Relaxed structures: Fd-3m LiGa(111) on Fm-3m Au(111)

4 cells of LiGa(111) on 9 of Au(111), with [01-1] along [10-1]; the film is strained by +0.5% and +0.5% in the plane and +0.1% along its normal. The learned potential PET-MAD placed the film on the substrate, for up to three pairs of terminations. DFT then relaxed up to 6 Å on each side of the interface, with the rest of the substrate held and the rest of the film rigid, and the same atoms of each slab alone.

The interface (45 Au, 32 Ga and 32 Li atoms), relaxed in r2SCAN+rVV10:
109
Lattice="8.722 0 0 -4.361 7.5535 0 0 0 38.4" pbc="T T F"
Au 0.001 1.676 6.773
Au 2.909 1.676 6.773
Au 5.816 1.676 6.773
Au -1.452 4.194 6.773
Au 1.455 4.194 6.773
Au 4.362 4.194 6.773
Au -2.906 6.712 6.773
Au 0.001 6.712 6.773
Au 2.909 6.712 6.773
Au 1.454 2.514 9.201
Au 4.361 2.514 9.201
Au 7.269 2.514 9.201
Au 0 5.032 9.201
Au 2.907 5.032 9.201
Au 5.815 5.032 9.201
Au -1.454 7.55 9.201
Au 1.454 7.55 9.201
Au 4.361 7.55 9.201
Au 1.454 0.839 11.572
Au 4.361 0.839 11.572
Au 7.268 0.839 11.572
Au 0 3.357 11.572
Au 2.907 3.357 11.572
Au 5.815 3.357 11.572
Au -1.454 5.875 11.572
Au 1.454 5.875 11.572
Au 4.361 5.875 11.572
Au 4.379 4.157 13.845
Au -2.859 6.713 13.831
Au 2.897 6.712 13.846
Au 2.921 1.677 13.928
Au 5.855 1.673 13.922
Au 0.031 6.681 13.921
Au 0.03 1.701 14.001
Au -1.372 4.151 13.988
Au 1.46 4.165 14.043
Au -2.89 5.032 16.154
Au 3.029 5.046 16.223
Au -4.305 7.465 16.162
Au 4.401 2.517 16.289
Au -1.434 7.52 16.265
Au 1.515 7.517 16.283
Au 7.257 2.456 16.545
Au 1.539 2.457 16.56
Au 0.035 5.072 16.554
Li 4.34 0.8 18.233
Li -0.022 1.039 18.288
Li -1.991 4.45 18.295
Li 1.941 4.461 18.296
Ga 4.295 5.844 18.688
Ga 6.49 2.049 19.071
Ga 2.154 2.063 19.1
Ga -0.036 5.862 19.085
Ga 4.354 3.338 19.775
Ga -2.227 7.066 19.761
Ga 2.193 7.069 19.79
Ga -0.015 3.308 19.963
Li -0.046 0.794 20.835
Li 4.308 0.805 20.803
Li -2.234 4.595 20.834
Li 2.149 4.586 20.839
Li 4.302 5.848 21.553
Li 6.478 2.072 21.744
Li 2.116 2.074 21.764
Li -0.054 5.852 21.754
Ga -0.077 3.34 22.63
Ga 4.287 3.356 22.573
Ga -2.271 7.108 22.569
Ga 2.125 7.109 22.578
Ga -0.044 0.804 23.512
Ga 4.317 0.804 23.512
Ga -2.224 4.581 23.512
Ga 2.137 4.581 23.512
Li 2.137 2.063 24.399
Li 6.498 2.063 24.399
Li -0.044 5.84 24.399
Li 4.317 5.84 24.399
Li -0.044 3.322 25.287
Li 4.317 3.322 25.287
Li -2.224 7.099 25.287
Li 2.137 7.099 25.287
Ga -0.044 0.804 26.174
Ga 4.317 0.804 26.174
Ga -2.224 4.581 26.174
Ga 2.137 4.581 26.174
Ga 2.139 2.061 27.062
Ga 6.5 2.061 27.062
Ga -0.042 5.838 27.062
Ga 4.319 5.838 27.062
Li -0.043 3.316 27.935
Li 4.318 3.316 27.935
Li -2.224 7.093 27.935
Li 2.137 7.093 27.935
Li -0.043 0.801 28.889
Li 4.318 0.801 28.889
Li -2.224 4.577 28.889
Li 2.137 4.577 28.889
Ga 2.139 2.062 29.87
Ga 6.5 2.062 29.87
Ga -0.041 5.839 29.87
Ga 4.32 5.839 29.87
Ga -0.042 3.32 30.581
Ga 4.319 3.32 30.581
Ga -2.222 7.096 30.581
Ga 2.139 7.096 30.581
Li -0.046 0.802 31.617
Li 4.315 0.802 31.617
Li -2.226 4.579 31.617
Li 2.135 4.579 31.617

The strained slab of Fd-3m LiGa(111) alone (32 Ga and 32 Li atoms), relaxed in r2SCAN+rVV10:
64
Lattice="8.722 0 0 -4.361 7.5535 0 0 0 26.88" pbc="T T F"
Li -0.059 0.81 6.515
Li 4.3 0.811 6.515
Li -2.24 4.587 6.515
Li 2.123 4.587 6.516
Ga 2.113 2.075 7.624
Ga 6.474 2.074 7.622
Ga -0.067 5.851 7.622
Ga 4.294 5.851 7.623
Ga -0.021 3.306 8.347
Ga 4.341 3.306 8.347
Ga -2.201 7.083 8.347
Ga 2.16 7.082 8.347
Li -0.045 0.802 9.326
Li 4.316 0.802 9.325
Li -2.225 4.58 9.325
Li 2.136 4.578 9.325
Li 2.115 2.073 10.323
Li 6.476 2.074 10.32
Li 4.295 5.849 10.322
Li -0.065 5.851 10.322
Ga -0.086 3.344 11.206
Ga 4.275 3.344 11.206
Ga -2.266 7.121 11.205
Ga 2.095 7.122 11.206
Ga -0.056 0.81 12.108
Ga 4.305 0.81 12.108
Ga -2.237 4.587 12.108
Ga 2.124 4.587 12.108
Li 2.124 2.069 12.995
Li 6.485 2.069 12.995
Li -0.056 5.846 12.995
Li 4.305 5.846 12.995
Li -0.056 3.328 13.883
Li 4.305 3.328 13.883
Li -2.237 7.104 13.883
Li 2.124 7.104 13.883
Ga -0.056 0.81 14.77
Ga 4.305 0.81 14.77
Ga -2.237 4.587 14.77
Ga 2.124 4.587 14.77
Ga 2.126 2.067 15.658
Ga 6.487 2.067 15.658
Ga -0.055 5.843 15.658
Ga 4.306 5.843 15.658
Li -0.056 3.322 16.531
Li 4.305 3.322 16.531
Li -2.237 7.099 16.531
Li 2.124 7.099 16.531
Li -0.056 0.806 17.485
Li 4.305 0.806 17.485
Li -2.237 4.583 17.485
Li 2.124 4.583 17.485
Ga 2.126 2.067 18.466
Ga 6.487 2.067 18.466
Ga -0.054 5.844 18.466
Ga 4.307 5.844 18.466
Ga -0.055 3.325 19.177
Ga 4.306 3.325 19.177
Ga -2.235 7.102 19.177
Ga 2.126 7.102 19.177
Li -0.059 0.807 20.213
Li 4.302 0.807 20.213
Li -2.239 4.584 20.213
Li 2.122 4.584 20.213
